Relaxed structures: R-3m PtCoO2(01-12) on F-43m BAs(110)

3 cells of PtCoO2(01-12) on 3 of BAs(110), with [01-1-1] along [1-1-2]; the film is strained by −2.0% and −4.9% in the plane and +3.5% along its normal. The learned potential PET-MAD placed the film on the substrate, for up to three pairs of terminations. DFT then relaxed up to 6 Å on each side of the interface, with the rest of the substrate held and the rest of the film rigid, and the same atoms of each slab alone.

The interface (42 As, 42 B, 15 Co, 30 O and 15 Pt atoms), relaxed in r2SCAN+rVV10:
144
Lattice="3.3803 4.7805 0 -6.7606 4.7805 0 0 0 48" pbc="T T F"
As -0.003 1.116 6.727
As -3.384 5.897 6.727
As -0.003 5.897 6.727
B -1.693 2.119 7.254
B -5.073 6.899 7.254
B -1.693 6.899 7.254
As -5.071 3.611 8.568
As -1.69 3.611 8.568
As 1.69 3.611 8.568
B -3.381 4.776 8.553
B -0.001 4.776 8.553
B -3.381 9.556 8.553
As 0.003 1.188 10.255
B -1.688 2.383 10.271
As -3.378 5.969 10.255
As 0.003 5.969 10.255
B -5.068 7.164 10.271
B -1.688 7.164 10.271
B 0 0 11.947
As -5.07 3.585 11.947
As -1.69 3.585 11.947
As 1.69 3.585 11.947
B -3.38 4.78 11.947
B 0 4.78 11.947
As 0 1.195 13.637
B -1.69 2.39 13.637
B 1.69 2.39 13.637
As -3.38 5.976 13.637
As 0 5.976 13.637
B -1.69 7.171 13.637
B 0 0 15.327
As -5.07 3.585 15.327
As -1.69 3.585 15.327
As 1.69 3.585 15.327
B -3.38 4.78 15.327
B 0 4.78 15.327
As 0 1.195 17.017
B -1.69 2.39 17.017
B 1.69 2.39 17.017
As -3.38 5.976 17.017
As 0 5.976 17.017
B -1.69 7.171 17.017
B 0 0 18.707
As -5.07 3.585 18.707
As -1.69 3.585 18.707
As 1.69 3.585 18.707
B -3.38 4.78 18.707
B 0 4.78 18.707
As 0 1.195 20.397
B -1.69 2.39 20.397
B 1.69 2.39 20.397
As -3.38 5.976 20.397
As 0 5.976 20.397
B -1.69 7.171 20.397
B 0 0 22.087
As -5.07 3.585 22.087
As -1.69 3.585 22.087
As 1.69 3.585 22.087
B -3.38 4.78 22.087
B 0 4.78 22.087
As 0 1.195 23.778
B -1.69 2.39 23.778
B 1.69 2.39 23.778
As -3.38 5.976 23.778
As 0 5.976 23.778
B -1.69 7.171 23.778
As -1.715 3.596 25.441
As 1.688 3.6 25.436
B -3.386 4.772 25.473
B -0.027 4.785 25.49
B 3.377 4.778 25.452
As -1.699 8.359 25.478
B -5.039 7.07 27.043
As -0.04 1.265 27.083
B -1.732 2.377 27.073
As -3.361 5.93 27.2
As -0.03 5.983 27.21
B -1.74 7.191 27.203
As 1.787 3.629 28.494
B -0.149 0.188 28.76
As -1.751 3.49 28.779
As -5.232 3.777 28.785
B 0.014 4.587 28.833
B -3.427 4.68 28.884
O -4.356 7.865 30.249
O 0.26 4.846 30.26
O -1.923 6.327 30.309
Co 2.114 4.877 30.85
Co -2.493 7.947 30.882
Pt -3.101 4.926 30.995
Co -0.237 6.475 30.988
Pt -0.796 3.239 31.103
Pt -5.366 6.378 31.08
O -1.847 1.71 31.635
O -4.184 3.345 31.622
O -6.387 4.827 31.64
O 1.634 4.352 32.794
O -0.599 5.958 32.801
O -2.872 7.517 32.839
Pt -1.679 4.458 33.45
Co 1.149 6.022 33.425
Co -1.123 7.627 33.427
Co -3.381 9.192 33.428
Pt 0.569 2.86 33.455
Pt -3.921 6.027 33.514
O -0.496 1.322 34.06
O -2.745 2.929 34.061
O -5.014 4.507 34.076
O 0.805 5.566 35.244
O -1.443 7.157 35.246
O -3.703 8.753 35.252
Co -0.825 0.867 35.869
Co -3.079 2.461 35.869
Co -5.332 4.054 35.869
Pt -0.26 4.054 35.87
Pt -2.514 5.648 35.87
Pt -4.767 7.241 35.87
O -1.33 2.543 36.478
O -3.584 4.137 36.478
O -5.837 5.731 36.478
O 2.228 5.186 37.661
O -0.025 6.779 37.661
O -2.279 8.373 37.661
Co -1.663 2.074 38.294
Co -3.917 3.668 38.294
Pt 1.156 3.669 38.252
Co -6.171 5.261 38.294
Pt -1.097 5.263 38.252
Pt -3.351 6.856 38.252
O 0.085 2.157 38.899
O -2.168 3.751 38.899
O -4.422 5.344 38.899
O -1.99 1.615 40.097
O -4.243 3.208 40.097
O -6.497 4.802 40.097
Pt 0.301 4.857 40.644
Pt -1.953 6.45 40.644
Pt -4.206 8.044 40.644
Co -0.205 1.75 40.698
Co -2.458 3.343 40.698
Co -4.712 4.937 40.698
O -0.747 3.374 41.33
O -3 4.967 41.33
O -5.253 6.561 41.33

The strained slab of R-3m PtCoO2(01-12) alone (15 Co, 30 O and 15 Pt atoms), relaxed in r2SCAN+rVV10:
60
Lattice="3.3803 4.7805 0 -6.7606 4.7805 0 0 0 24" pbc="T T F"
O 0.141 4.695 6.52
O -2.113 6.288 6.52
O -4.366 7.882 6.52
Co 1.85 4.722 7.148
Co -0.404 6.315 7.148
Co -2.657 7.909 7.148
Pt -0.912 3.206 7.202
Pt -3.165 4.8 7.202
Pt -5.419 6.393 7.202
O -2.003 1.663 7.758
O -4.256 3.257 7.758
O -6.51 4.851 7.758
O 1.57 4.325 8.961
O -0.684 5.918 8.961
O -2.937 7.512 8.961
Pt 0.504 2.817 9.591
Pt -1.75 4.411 9.591
Pt -4.003 6.005 9.591
Co 1.065 6.002 9.561
Co -1.189 7.595 9.561
Co -3.442 9.188 9.561
O -0.567 1.303 10.193
O -2.821 2.897 10.193
O -5.074 4.49 10.193
O 0.742 5.544 11.386
O -1.512 7.138 11.386
O -3.765 8.731 11.386
Co -0.891 0.846 12
Co -3.144 2.439 12
Co -5.398 4.032 12
Pt -0.326 4.033 12.002
Pt -2.579 5.626 12.002
Pt -4.833 7.22 12.002
O -1.396 2.522 12.609
O -3.649 4.115 12.609
O -5.903 5.709 12.609
O 2.163 5.164 13.792
O -0.091 6.758 13.792
O -2.344 8.351 13.792
Co -1.729 2.053 14.425
Co -3.982 3.646 14.425
Pt 1.091 3.648 14.383
Co -6.236 5.24 14.425
Pt -1.163 5.241 14.383
Pt -3.416 6.835 14.383
O 0.02 2.136 15.03
O -2.234 3.729 15.03
O -4.487 5.323 15.03
O -2.055 1.593 16.229
O -4.309 3.187 16.229
O -6.562 4.78 16.229
Co -0.27 1.728 16.829
Co -2.524 3.322 16.829
Pt 0.235 4.835 16.775
Co -4.777 4.915 16.829
Pt -2.018 6.429 16.775
Pt -4.272 8.022 16.775
O -0.812 3.352 17.461
O -3.065 4.946 17.461
O -5.319 6.539 17.461
